Relaxed point defects in Ca3Te2Se (P63/mmc)

Each is one defect in a periodic cell, named by the atoms that it adds and removes. Nearby atoms may have rearranged, and its site needn't be the most stable one. Unless it was free, the lattice is the bulk crystal's, which may come from another functional.

Ca in place of one Te atom (Ca43Se14Te27, charge +4), relaxed in r2SCAN+rVV10:
84
Lattice="8.687 7.5232 0 10.8588 -3.7616 0 4.3435 0 -22.0403" pbc="T T T"
Ca 8.632 -0.028 -21.986
Ca 15.259 3.735 -21.983
Ca 10.862 3.762 -22.024
Ca 19.546 3.821 -21.988
Ca 15.197 -1.263 -21.817
Te 10.947 -1.236 -20.118
Te 13.072 2.43 -20.143
Te 17.342 2.412 -20.113
Te 8.605 2.51 -20.143
Te 21.766 2.587 -20.147
Te 15.142 6.346 -20.115
Ca 19.553 1.229 -18.176
Ca 10.878 1.269 -18.178
Ca 13.007 5.026 -18.179
Ca 17.373 5.016 -18.184
Ca 12.87 -2.6 -18.039
Ca 6.681 1.17 -18.037
Ca 15.199 1.435 -18.036
Se 13.077 -0.019 -16.563
Se 17.335 -0.025 -16.562
Se 4.342 0.056 -16.569
Se 8.748 -0.029 -16.485
Se 19.49 3.727 -16.486
Se 10.86 3.765 -16.528
Se 15.196 3.829 -16.487
Ca 13.05 -2.494 -14.651
Ca 10.876 1.266 -14.7
Ca 8.683 5.001 -14.696
Ca 13.014 5.031 -14.7
Ca 17.373 5.015 -14.672
Ca 15.207 1.239 -14.647
Ca 6.501 1.266 -14.648
Te 6.506 -1.255 -12.874
Te 10.864 -1.243 -12.877
Te 8.692 2.505 -12.877
Te 13.033 2.518 -12.88
Te 17.381 2.501 -12.869
Te 10.852 6.27 -12.879
Te 15.203 -1.252 -12.843
Ca 4.339 -0.013 -10.992
Ca 8.687 -0.002 -11.004
Ca 13.024 0.007 -10.993
Ca 6.524 3.762 -10.986
Ca 10.861 3.763 -11.002
Ca 15.204 3.759 -11.001
Ca 19.546 3.767 -11.004
Te 13.028 -2.513 -9.139
Te 6.518 1.239 -9.139
Te 10.859 1.256 -9.136
Te 15.191 1.257 -9.135
Te 8.699 5.025 -9.135
Te 13.032 5.009 -9.129
Te 17.371 5.015 -9.141
Ca 6.509 -1.27 -7.301
Ca 10.859 -1.259 -7.328
Ca 4.351 2.495 -7.35
Ca 8.688 2.517 -7.346
Ca 13.025 2.514 -7.298
Ca 17.361 2.503 -7.347
Ca 10.874 6.266 -7.299
Se 6.514 3.76 -5.555
Se 8.675 -0.078 -5.488
Se 4.317 0.018 -5.477
Se 12.966 0.046 -5.487
Se 10.854 3.723 -5.473
Se 15.237 3.771 -5.473
Se 19.618 3.786 -5.483
Ca 10.855 -1.253 -3.867
Ca 8.623 2.363 -3.944
Ca 17.526 2.524 -3.939
Ca 4.248 2.631 -3.946
Ca 6.462 -1.269 -3.828
Ca 13.047 2.561 -3.828
Ca 10.902 6.229 -3.828
Te 6.217 1.364 -2.039
Te 15.442 1.443 -2.039
Te 8.75 4.701 -2.039
Te 13.037 5.015 -1.831
Te 8.786 -2.436 -1.672
Te 10.863 1.125 -1.663
Te 2.048 1.309 -1.673
Ca 8.127 0.32 -0.214
Ca 13.585 0.319 -0.209
Ca 8.688 6.88 -0.217

Ca in place of one Te atom (Ca43Se14Te27, charge +3, atomic moments summing to 0.2 μB), relaxed in r2SCAN+rVV10:
84
Lattice="8.687 7.5232 0 10.8588 -3.7616 0 4.3435 0 -22.0403" pbc="T T T"
Ca 8.632 -0.021 -21.984
Ca 15.257 3.725 -21.979
Ca 10.859 3.765 -22.025
Ca 19.552 3.824 -21.99
Ca 15.196 -1.266 -21.611
Te 10.912 -1.238 -20.119
Te 8.642 2.516 -20.141
Te 13.046 2.468 -20.143
Te 17.371 2.454 -20.115
Te 21.745 2.555 -20.145
Te 15.169 6.306 -20.116
Ca 19.559 1.243 -18.188
Ca 10.862 1.266 -18.191
Ca 13.017 5.014 -18.192
Ca 17.375 5.015 -18.196
Ca 12.99 -2.529 -18.135
Ca 6.556 1.237 -18.136
Ca 15.202 1.296 -18.139
Se 4.342 0.024 -16.538
Se 8.689 0.001 -16.519
Se 13.05 -0.006 -16.537
Se 17.358 -0.009 -16.536
Se 10.86 3.763 -16.519
Se 15.201 3.764 -16.521
Se 19.544 3.761 -16.518
Ca 13.04 -2.5 -14.696
Ca 15.206 1.246 -14.695
Ca 6.508 1.261 -14.694
Ca 10.86 1.261 -14.722
Ca 19.548 1.254 -14.717
Ca 13.025 5.019 -14.721
Ca 17.374 5.016 -14.718
Te 6.512 -1.255 -12.883
Te 15.202 -1.253 -12.864
Te 10.858 -1.249 -12.885
Te 8.69 2.507 -12.882
Te 13.031 2.511 -12.887
Te 17.378 2.509 -12.88
Te 10.858 6.271 -12.881
Ca 4.342 -0.006 -11.004
Ca 8.688 -0.002 -11.011
Ca 13.026 0.002 -11.005
Ca 6.519 3.763 -11
Ca 10.861 3.762 -11.009
Ca 15.202 3.761 -11.01
Ca 19.545 3.766 -11.011
Te 13.029 -2.514 -9.135
Te 6.517 1.241 -9.138
Te 10.86 1.255 -9.136
Te 15.191 1.258 -9.134
Te 8.696 5.024 -9.135
Te 13.032 5.012 -9.132
Te 17.371 5.014 -9.137
Ca 6.507 -1.268 -7.292
Ca 10.86 -1.257 -7.314
Ca 4.351 2.5 -7.33
Ca 8.686 2.517 -7.329
Ca 13.025 2.516 -7.291
Ca 17.363 2.5 -7.327
Ca 10.873 6.264 -7.291
Se 8.679 -0.069 -5.49
Se 4.32 0.015 -5.478
Se 12.973 0.038 -5.488
Se 10.855 3.73 -5.476
Se 6.514 3.758 -5.541
Se 15.231 3.77 -5.475
Se 19.607 3.786 -5.486
Ca 8.646 2.368 -3.905
Ca 17.511 2.537 -3.902
Ca 4.242 2.61 -3.906
Ca 6.48 -1.276 -3.806
Ca 10.856 -1.253 -3.829
Ca 13.03 2.549 -3.805
Ca 10.896 6.249 -3.807
Te 6.254 1.349 -2.028
Te 15.409 1.421 -2.025
Te 8.743 4.742 -2.025
Te 13.033 5.017 -1.841
Te 8.8 -2.438 -1.665
Te 10.862 1.118 -1.657
Te 2.043 1.313 -1.662
Ca 8.16 0.304 -0.167
Ca 13.55 0.305 -0.16
Ca 8.694 6.911 -0.165

Ca in place of one Te atom (Ca43Se14Te27, charge +1, atomic moments summing to 0.3 μB), loosely relaxed in r2SCAN+rVV10:
84
Lattice="8.687 7.5232 0 10.8588 -3.7616 0 4.3435 0 -22.0403" pbc="T T T"
Ca 8.755 0.024 -22.032
Ca 15.281 3.71 -22.032
Ca 14.28 -1.834 -20.626
Te 11.105 -1.215 -20.168
Te 8.67 2.55 -20.164
Te 13.017 2.594 -20.155
Te 21.867 2.686 -20.163
Te 15.281 6.292 -20.164
Te 17.419 2.475 -20.134
Ca 15.186 1.099 -18.335
Ca 6.459 1.299 -18.253
Ca 10.863 1.298 -18.251
Ca 17.398 5.009 -18.253
Ca 19.571 1.254 -18.242
Ca 13.099 5.046 -18.226
Ca 12.899 -2.565 -17.865
Se 8.688 0.008 -16.553
Se 13.012 0.021 -16.457
Se 17.377 0.002 -16.537
Se 10.873 3.79 -16.535
Se 15.22 3.759 -16.544
Se 4.34 -0.002 -16.443
Se 19.468 3.724 -16.428
Ca 6.528 1.265 -14.751
Ca 10.851 1.266 -14.753
Ca 15.216 1.282 -14.783
Ca 8.683 4.996 -14.737
Ca 13.044 5.007 -14.746
Ca 17.335 5.033 -14.741
Ca 13.052 -2.485 -14.585
Te 6.508 -1.239 -12.879
Te 10.834 -1.236 -12.87
Te 15.24 -1.221 -12.866
Te 8.693 2.502 -12.876
Te 13.039 2.506 -12.893
Te 17.376 2.512 -12.887
Te 10.86 6.252 -12.867
Ca 4.344 0.007 -11.003
Ca 8.677 -0.002 -10.996
Ca 13.036 0.011 -11.008
Ca 6.535 3.779 -10.998
Ca 10.874 3.75 -11.004
Ca 15.209 3.763 -11.017
Ca 19.535 3.764 -11.012
Te 13.023 -2.504 -9.146
Te 10.86 1.245 -9.135
Te 6.517 1.256 -9.14
Te 15.211 1.264 -9.136
Te 8.702 5.026 -9.139
Te 13.042 5.017 -9.141
Te 17.371 5.01 -9.129
Ca 6.507 -1.252 -7.272
Ca 10.86 -1.266 -7.279
Ca 4.345 2.506 -7.302
Ca 8.688 2.515 -7.313
Ca 13.033 2.512 -7.288
Ca 17.386 2.506 -7.265
Ca 10.872 6.277 -7.283
Se 8.69 -0.052 -5.531
Se 4.354 0.004 -5.522
Se 13.022 0.017 -5.548
Se 6.512 3.771 -5.541
Se 10.87 3.766 -5.549
Se 15.236 3.784 -5.486
Se 19.554 3.759 -5.484
Ca 8.689 2.417 -3.911
Ca 4.283 2.584 -3.859
Ca 10.897 -1.254 -3.791
Ca 6.541 -1.25 -3.767
Ca 17.384 2.51 -3.769
Ca 13.062 2.552 -3.812
Ca 10.906 6.253 -3.818
Te 10.905 1.304 -2.002
Te 6.38 1.358 -2.021
Te 8.712 4.797 -2.023
Te 2.222 1.253 -1.908
Te 15.19 1.286 -1.873
Te 13.065 5.04 -1.871
Te 8.82 -2.455 -1.71
Ca 8.555 0.44 -0.306
Ca 8.968 7.115 -0.319
Ca 12.959 0.002 -0.022
Ca 6.471 3.819 0.001
Ca 15.203 3.772 0

Te in place of one Ca atom (Ca95Se32Te65, charge +2), relaxed in r2SCAN+rVV10:
192
Lattice="17.3741 0 0 8.687 15.0464 0 0 0 22.0403" pbc="T T T"
Te 0 0 0
Ca 4.404 0.001 0
Ca 8.686 0.001 0
Ca 12.968 -0.001 -0.001
Ca 2.202 3.815 0
Ca 6.522 3.767 0.004
Ca 10.85 3.766 0.003
Ca 15.172 3.812 -0.001
Ca 4.343 7.524 0
Ca 8.686 7.515 0.003
Ca 13.03 7.523 -0.001
Ca 6.484 11.233 -0.002
Ca 10.888 11.235 -0.001
Te 17.375 2.421 1.793
Te 10.784 13.839 1.792
Te 23.964 13.836 1.789
Te 4.334 2.504 1.877
Te 8.686 2.505 1.877
Te 13.038 2.503 1.875
Te 6.511 6.272 1.877
Te 10.862 6.272 1.877
Te 15.211 6.264 1.892
Te 19.534 6.264 1.893
Te 8.687 10.042 1.875
Te 13.03 10.043 1.892
Te 17.373 10.031 1.886
Te 21.718 10.044 1.892
Te 15.191 13.787 1.892
Te 19.556 13.787 1.892
Ca 2.2 1.272 3.803
Ca 6.52 1.263 3.769
Ca 10.852 1.263 3.769
Ca 15.173 1.27 3.801
Ca 4.353 5.018 3.769
Ca 8.686 5.016 3.765
Ca 13.02 5.017 3.769
Ca 17.373 5.071 3.81
Ca 6.52 8.769 3.769
Ca 10.854 8.769 3.769
Ca 15.207 8.78 3.777
Ca 19.541 8.781 3.777
Ca 8.686 12.507 3.802
Ca 13.078 12.511 3.81
Ca 17.373 12.533 3.777
Ca 21.669 12.512 3.811
Se 0 0.001 5.485
Se 8.686 -0.001 5.506
Se 6.513 3.762 5.506
Se 10.86 3.761 5.506
Se 15.219 3.759 5.491
Se 19.528 3.76 5.492
Se 8.687 7.526 5.506
Se 13.031 7.524 5.506
Se 17.374 7.525 5.517
Se 21.717 7.525 5.506
Se 10.865 11.302 5.491
Se 15.203 11.285 5.517
Se 19.545 11.285 5.517
Se 23.883 11.302 5.491
Se 13.019 15.033 5.492
Se 21.728 15.033 5.491
Ca 2.168 1.253 7.278
Ca 6.519 1.258 7.265
Ca 10.854 1.258 7.265
Ca 15.205 1.253 7.277
Ca 4.348 5.018 7.265
Ca 8.687 5.016 7.267
Ca 13.025 5.018 7.265
Ca 17.374 5.016 7.286
Ca 6.516 8.773 7.265
Ca 10.858 8.773 7.265
Ca 15.197 8.775 7.274
Ca 19.551 8.775 7.274
Ca 8.686 12.543 7.277
Ca 13.03 12.54 7.285
Ca 17.374 12.545 7.274
Ca 21.718 12.54 7.286
Te 4.342 2.508 9.134
Te 8.686 2.508 9.138
Te 13.031 2.508 9.134
Te 17.373 2.506 9.141
Te 6.515 6.27 9.138
Te 10.858 6.27 9.138
Te 15.199 6.268 9.139
Te 19.548 6.268 9.14
Te 8.687 10.033 9.134
Te 13.027 10.03 9.139
Te 17.374 10.031 9.138
Te 21.72 10.03 9.139
Te 10.856 13.794 9.141
Te 15.202 13.797 9.139
Te 19.545 13.796 9.139
Te 23.891 13.794 9.141
Ca -0.001 0 11.02
Ca 4.345 0.001 11.02
Ca 8.686 0 11.02
Ca 13.027 0 11.02
Ca 2.172 3.764 11.02
Ca 6.516 3.763 11.019
Ca 10.857 3.762 11.019
Ca 15.2 3.764 11.02
Ca 4.343 7.523 11.02
Ca 8.687 7.523 11.02
Ca 13.03 7.523 11.02
Ca 17.374 7.524 11.02
Ca 6.513 11.283 11.02
Ca 10.86 11.283 11.02
Ca 15.203 11.285 11.02
Ca 19.545 11.284 11.02
Te 2.169 1.253 12.899
Te 6.515 1.251 12.9
Te 10.858 1.251 12.9
Te 15.204 1.253 12.899
Te 4.34 5.017 12.9
Te 8.686 5.015 12.901
Te 13.033 5.017 12.9
Te 17.373 5.014 12.906
Te 6.512 8.779 12.9
Te 10.861 8.779 12.9
Te 15.202 8.777 12.901
Te 19.545 8.776 12.902
Te 8.687 12.541 12.899
Te 13.029 12.54 12.906
Te 17.374 12.539 12.901
Te 21.718 12.539 12.906
Ca 4.342 2.507 14.754
Ca 8.686 2.502 14.765
Ca 13.03 2.507 14.754
Ca 17.373 2.504 14.762
Ca 6.51 6.272 14.765
Ca 10.863 6.272 14.765
Ca 15.203 6.274 14.774
Ca 19.544 6.274 14.774
Ca 8.686 10.031 14.754
Ca 13.035 10.029 14.774
Ca 17.373 10.031 14.773
Ca 21.712 10.029 14.774
Ca 10.855 13.795 14.762
Ca 15.206 13.789 14.774
Ca 19.541 13.789 14.774
Ca 23.892 13.794 14.762
Se 4.332 0.014 16.548
Se 8.686 0.001 16.533
Se 13.04 0.014 16.548
Se 2.177 3.745 16.549
Se 15.195 3.745 16.549
Se 6.515 3.762 16.522
Se 10.857 3.762 16.522
Se 4.343 7.522 16.533
Se 8.686 7.522 16.522
Se 13.028 7.523 16.534
Se 17.373 7.521 16.533
Se 6.532 11.287 16.548
Se 10.841 11.288 16.548
Se 15.2 11.286 16.533
Se 19.547 11.285 16.533
Se -0.001 0 16.555
Ca 4.391 2.536 18.229
Ca 12.982 2.536 18.229
Ca 17.374 2.54 18.238
Ca 8.687 9.975 18.23
Ca 10.887 13.777 18.238
Ca 23.86 13.775 18.237
Ca 8.686 2.514 18.262
Ca 6.519 6.266 18.262
Ca 10.852 6.267 18.262
Ca 15.205 6.279 18.27
Ca 19.54 6.278 18.271
Ca 13.04 10.03 18.27
Ca 17.373 10.031 18.275
Ca 21.706 10.029 18.27
Ca 15.208 13.785 18.271
Ca 19.539 13.784 18.27
Te 6.504 1.26 20.148
Te 10.868 1.26 20.147
Te 4.342 5.003 20.148
Te 13.029 5.004 20.147
Te 6.524 8.783 20.147
Te 10.848 8.783 20.147
Te 15.276 1.207 20.247
Te 8.686 5.016 20.153
Te 17.372 5.004 20.164
Te 15.197 8.775 20.163
Te 19.548 8.775 20.163
Te 13.021 12.545 20.164
Te 17.373 12.543 20.163
Te 21.725 12.543 20.163
Te 8.685 12.626 20.246
Te 2.096 1.21 20.25
Ca 17.373 7.532 22.036
Ca 15.209 11.281 22.036
Ca 19.538 11.28 22.036

One interstitial Ca atom (Ca97Se32Te64, charge +2), relaxed in r2SCAN+rVV10:
193
Lattice="17.3741 0 0 8.687 15.0464 0 0 0 22.0403" pbc="T T T"
Ca 4.352 0.016 0.032
Ca 2.187 3.765 0.032
Ca 6.516 3.763 0.032
Te 8.749 2.533 1.849
Te 17.327 2.539 1.849
Te 10.887 6.288 1.844
Te 15.185 6.291 1.844
Te 19.507 6.314 1.85
Te 13.038 10.009 1.845
Te 10.858 13.743 1.849
Te 13.039 2.534 1.854
Te 6.568 6.31 1.852
Te 8.712 10.027 1.855
Te 17.365 10.027 1.854
Te 21.725 10.03 1.882
Te 15.216 13.739 1.852
Te 19.549 13.799 1.881
Te 23.901 13.802 1.881
Te 4.354 2.515 2.187
Ca 1.897 1.103 3.648
Ca 4.348 5.349 3.649
Ca 6.806 1.095 3.651
Ca 10.925 1.269 3.746
Ca 15.153 1.27 3.747
Ca 8.778 5.065 3.727
Ca 17.299 5.073 3.727
Ca 6.561 8.827 3.747
Ca 19.516 8.83 3.747
Ca 8.675 12.491 3.747
Ca 13.038 12.45 3.728
Ca 17.403 12.489 3.747
Ca 21.727 12.544 3.745
Ca 13.039 5.034 3.751
Ca 10.876 8.777 3.751
Ca 15.2 8.778 3.752
Se 13.04 0.002 5.51
Ca 4.354 2.515 5.505
Se 6.677 3.841 5.509
Se 10.879 3.771 5.51
Se 15.203 3.773 5.51
Se 19.413 3.858 5.51
Se 8.705 7.533 5.51
Se 13.038 7.53 5.51
Se 17.374 7.537 5.51
Se 21.725 7.617 5.51
Se 6.521 11.293 5.51
Se 10.866 11.281 5.51
Se 15.211 11.279 5.51
Se 19.559 11.292 5.51
Se 13.051 14.886 5.511
Se 17.461 15.006 5.51
Se 25.997 15.011 5.51
Ca 10.925 1.269 7.274
Ca 15.154 1.27 7.273
Ca 13.04 5.033 7.268
Ca 8.778 5.064 7.292
Ca 17.299 5.072 7.293
Ca 6.561 8.826 7.272
Ca 10.876 8.777 7.268
Ca 15.2 8.778 7.268
Ca 19.516 8.829 7.273
Ca 13.038 12.449 7.293
Ca 8.676 12.491 7.273
Ca 17.403 12.488 7.273
Ca 21.727 12.544 7.274
Ca 1.901 1.101 7.372
Ca 6.803 1.094 7.369
Ca 4.347 5.346 7.37
Te 4.353 2.514 8.834
Te 21.725 10.03 9.138
Te 19.549 13.798 9.139
Te 23.901 13.801 9.139
Te 8.746 2.532 9.171
Te 13.039 2.534 9.165
Te 17.328 2.537 9.17
Te 6.568 6.308 9.167
Te 10.887 6.287 9.175
Te 15.185 6.29 9.176
Te 19.507 6.313 9.17
Te 8.712 10.026 9.165
Te 13.038 10.007 9.176
Te 17.365 10.027 9.166
Te 10.859 13.742 9.172
Te 15.218 13.738 9.168
Ca 4.352 0.014 10.988
Ca 13.036 0.005 11.031
Ca 2.187 3.764 10.988
Ca 6.516 3.762 10.988
Ca 6.521 11.29 11.031
Ca 19.553 11.289 11.032
Ca 17.398 15.039 11.049
Ca 10.886 3.779 11.068
Ca 15.188 3.782 11.068
Ca 8.715 7.54 11.067
Ca 13.036 7.528 11.071
Ca 17.358 7.54 11.068
Ca 21.726 7.549 11.05
Ca 10.867 11.265 11.068
Ca 15.207 11.263 11.067
Ca 26.049 15.042 11.05
Te 2.193 1.267 12.857
Te 6.509 1.267 12.859
Te 10.864 1.255 12.911
Te 15.205 1.258 12.911
Te 4.351 5.003 12.859
Te 8.676 5.011 12.894
Te 13.035 5.024 12.935
Te 17.399 5.01 12.895
Te 6.521 8.784 12.911
Te 10.867 8.779 12.935
Te 15.204 8.779 12.936
Te 19.552 8.782 12.91
Te 8.69 12.544 12.91
Te 17.381 12.541 12.911
Te 21.723 12.543 12.903
Te 13.037 12.564 12.894
Ca 4.349 2.512 14.774
Ca 8.683 2.51 14.779
Ca 13.034 2.504 14.791
Ca 17.39 2.509 14.778
Ca 6.513 6.267 14.779
Ca 10.849 6.266 14.795
Ca 15.222 6.264 14.795
Ca 19.56 6.267 14.779
Ca 8.686 10.041 14.792
Ca 17.388 10.038 14.792
Ca 21.723 10.036 14.786
Ca 13.035 10.053 14.795
Ca 10.866 13.808 14.778
Ca 15.206 13.807 14.779
Ca 19.551 13.796 14.787
Ca 23.894 13.797 14.787
Se 0.017 0.012 16.53
Se 4.349 0.018 16.53
Se 8.681 0.012 16.53
Se 13.036 0 16.53
Se 2.189 3.76 16.53
Se 6.51 3.76 16.53
Se 10.852 3.756 16.53
Se 15.218 3.754 16.53
Se 4.351 7.515 16.53
Se 8.677 7.526 16.53
Se 13.036 7.529 16.53
Se 17.394 7.523 16.53
Se 10.86 11.306 16.53
Se 15.212 11.303 16.53
Se 19.557 11.292 16.53
Se 23.89 11.292 16.53
Ca 4.349 2.513 18.286
Ca 8.683 2.51 18.281
Ca 13.034 2.505 18.269
Ca 17.39 2.509 18.281
Ca 6.514 6.267 18.281
Ca 10.849 6.267 18.265
Ca 15.222 6.265 18.265
Ca 19.56 6.267 18.28
Ca 8.686 10.042 18.268
Ca 17.388 10.039 18.267
Ca 21.723 10.036 18.273
Ca 13.035 10.054 18.265
Ca 10.866 13.809 18.281
Ca 15.206 13.808 18.28
Ca 19.551 13.797 18.273
Ca 23.894 13.798 18.273
Te 10.865 1.256 20.149
Te 15.205 1.258 20.149
Te 13.035 5.027 20.125
Te 6.521 8.785 20.149
Te 10.867 8.78 20.126
Te 15.204 8.78 20.124
Te 19.552 8.782 20.149
Te 8.689 12.545 20.15
Te 17.381 12.541 20.149
Te 2.192 1.268 20.202
Te 6.509 1.269 20.201
Te 4.351 5.005 20.202
Te 8.675 5.012 20.166
Te 17.399 5.01 20.165
Te 21.723 12.544 20.157
Te 13.037 12.566 20.167
Ca 13.037 0.005 22.029
Ca 10.886 3.78 21.992
Ca 15.187 3.784 21.991
Ca 8.715 7.541 21.993
Ca 13.036 7.53 21.99
Ca 17.358 7.541 21.992
Ca 21.726 7.551 22.01
Ca 6.521 11.291 22.03
Ca 10.867 11.266 21.993
Ca 15.207 11.264 21.994
Ca 19.554 11.289 22.028
Ca 17.398 15.039 22.011
Ca 26.048 15.043 22.01

One Ca vacancy (Ca95Se32Te64, charge -2), relaxed in r2SCAN+rVV10:
191
Lattice="17.3741 0 0 8.687 15.0464 0 0 0 22.0403" pbc="T T T"
Te 4.342 2.511 1.88
Te 8.686 2.503 1.873
Te 13.032 2.511 1.88
Te 17.374 2.507 1.894
Te 6.515 6.268 1.876
Te 10.859 6.268 1.876
Te 15.199 6.264 1.88
Te 19.549 6.263 1.88
Te 8.687 10.03 1.876
Te 13.032 10.031 1.873
Te 17.373 10.022 1.859
Te 21.714 10.031 1.873
Te 10.852 13.793 1.88
Te 15.196 13.793 1.859
Te 19.549 13.794 1.86
Te 23.893 13.792 1.88
Ca 6.511 1.25 3.742
Ca 2.17 1.254 3.746
Ca 10.863 1.25 3.742
Ca 15.203 1.254 3.746
Ca 4.338 5.011 3.747
Ca 8.687 5.01 3.745
Ca 13.035 5.012 3.747
Ca 17.374 5.013 3.746
Ca 6.511 8.778 3.745
Ca 10.862 8.778 3.745
Ca 15.205 8.774 3.742
Ca 19.541 8.773 3.742
Ca 8.686 12.544 3.746
Ca 13.03 12.542 3.742
Ca 17.373 12.537 3.734
Ca 21.717 12.542 3.742
Se 4.343 -0.001 5.504
Se 13.03 -0.001 5.504
Se 2.173 3.762 5.512
Se 6.514 3.761 5.505
Se 10.859 3.761 5.505
Se 15.2 3.762 5.512
Se 4.343 7.521 5.505
Se 8.686 7.522 5.497
Se 13.03 7.521 5.505
Se 17.374 7.523 5.504
Se 6.516 11.285 5.505
Se 10.857 11.285 5.505
Se 15.205 11.286 5.502
Se 19.541 11.286 5.502
Se 8.686 15.044 5.512
Se 17.374 15.041 5.502
Ca 6.51 1.252 7.249
Ca 10.863 1.252 7.25
Ca 8.687 5.013 7.246
Ca 6.513 8.777 7.246
Ca 10.86 8.777 7.246
Ca 15.205 8.773 7.25
Ca 19.542 8.773 7.25
Ca 13.028 12.543 7.25
Ca 21.718 12.542 7.25
Ca 2.169 1.255 7.256
Ca 15.204 1.255 7.256
Ca 4.338 5.012 7.258
Ca 13.035 5.012 7.258
Ca 17.374 5.012 7.256
Ca 8.686 12.544 7.258
Ca 17.373 12.538 7.26
Te 4.338 2.504 9.138
Te 8.686 2.502 9.122
Te 13.035 2.504 9.137
Te 17.374 2.507 9.137
Te 6.518 6.27 9.121
Te 10.855 6.27 9.121
Te 15.207 6.265 9.138
Te 19.54 6.265 9.138
Te 8.686 10.026 9.122
Te 13.034 10.033 9.122
Te 17.373 10.012 9.137
Te 21.713 10.033 9.122
Te 10.857 13.798 9.138
Te 15.188 13.799 9.137
Te 19.559 13.8 9.136
Te 23.889 13.798 9.137
Ca 6.52 3.759 11.005
Ca 10.853 3.759 11.005
Ca 4.345 7.528 11.005
Ca 8.686 7.522 11.013
Ca 13.029 7.528 11.005
Ca 10.862 11.28 11.005
Ca 15.207 11.286 11.009
Ca 19.54 11.287 11.009
Ca 23.885 11.28 11.005
Ca 17.373 15.039 11.009
Ca 4.31 0.018 11.054
Ca 13.063 0.018 11.054
Ca 17.373 0.015 11.057
Ca 15.215 3.753 11.056
Ca 19.532 3.752 11.056
Ca 17.374 7.484 11.055
Te 4.372 5.031 12.85
Te 6.524 1.254 12.881
Te 10.848 1.254 12.881
Te 8.686 5.021 12.887
Te 13 5.032 12.851
Te 6.52 8.773 12.887
Te 10.852 8.773 12.887
Te 15.196 8.784 12.882
Te 19.551 8.784 12.882
Te 8.686 12.503 12.851
Te 13.034 12.528 12.882
Te 17.373 12.537 12.884
Te 21.712 12.528 12.881
Te 2.134 1.274 12.954
Te 15.238 1.274 12.953
Te 17.374 4.97 12.954
Ca 4.356 2.536 14.768
Ca 8.686 2.515 14.778
Ca 13.016 2.536 14.768
Ca 6.508 6.265 14.784
Ca 10.864 6.265 14.784
Ca 15.17 6.265 14.768
Ca 19.578 6.264 14.768
Ca 8.686 10.037 14.784
Ca 13.023 10.025 14.778
Ca 17.373 10.027 14.77
Ca 21.724 10.026 14.779
Ca 10.839 13.765 14.768
Ca 15.2 13.792 14.77
Ca 19.546 13.793 14.77
Ca 23.907 13.766 14.768
Ca 17.373 2.507 15.271
Se 8.686 0 16.514
Se 6.545 3.762 16.524
Se 10.828 3.762 16.524
Se 2.354 3.866 16.454
Se 15.018 3.866 16.454
Se 4.359 7.547 16.524
Se 8.686 7.522 16.521
Se 13.014 7.547 16.524
Se 17.374 7.532 16.506
Se 6.501 11.257 16.524
Se 10.872 11.257 16.524
Se 15.201 11.283 16.513
Se 19.546 11.283 16.514
Se 8.686 14.834 16.454
Se 13.039 15.039 16.506
Se 21.706 15.04 16.507
Ca 4.264 2.508 18.276
Ca 8.686 2.513 18.274
Ca 13.108 2.509 18.275
Ca 15.239 6.199 18.276
Ca 19.508 6.199 18.276
Ca 6.507 6.264 18.267
Ca 10.866 6.264 18.267
Ca 8.686 10.039 18.267
Ca 13.025 10.027 18.273
Ca 17.373 10.017 18.267
Ca 21.722 10.027 18.273
Ca 15.191 13.797 18.267
Ca 19.555 13.797 18.267
Ca 10.817 13.858 18.276
Ca 23.929 13.859 18.275
Te 6.512 1.258 20.14
Te 10.861 1.259 20.14
Te 15.198 8.771 20.14
Te 19.55 8.771 20.14
Te 13.024 12.537 20.14
Te 17.373 12.537 20.144
Te 21.723 12.537 20.14
Te 2.165 1.255 20.16
Te 15.204 1.255 20.16
Te 4.356 5.021 20.163
Te 8.686 5.021 20.158
Te 13.016 5.021 20.163
Te 17.374 5.007 20.159
Te 6.52 8.773 20.158
Te 10.853 8.773 20.158
Te 8.685 12.523 20.163
Ca 4.309 0.019 21.997
Ca 8.686 0.003 22.01
Ca 13.062 0.018 21.998
Ca 17.373 0.038 21.979
Ca 15.234 3.741 21.979
Ca 19.513 3.741 21.98
Ca 6.508 3.753 22.026
Ca 10.865 3.753 22.026
Ca 8.687 7.522 22.032
Ca 13.04 7.519 22.026
Ca 17.374 7.483 21.997
Ca 21.707 7.519 22.026
Ca 10.86 11.295 22.026
Ca 15.198 11.281 22.01
Ca 19.549 11.281 22.01
Ca 23.886 11.294 22.026
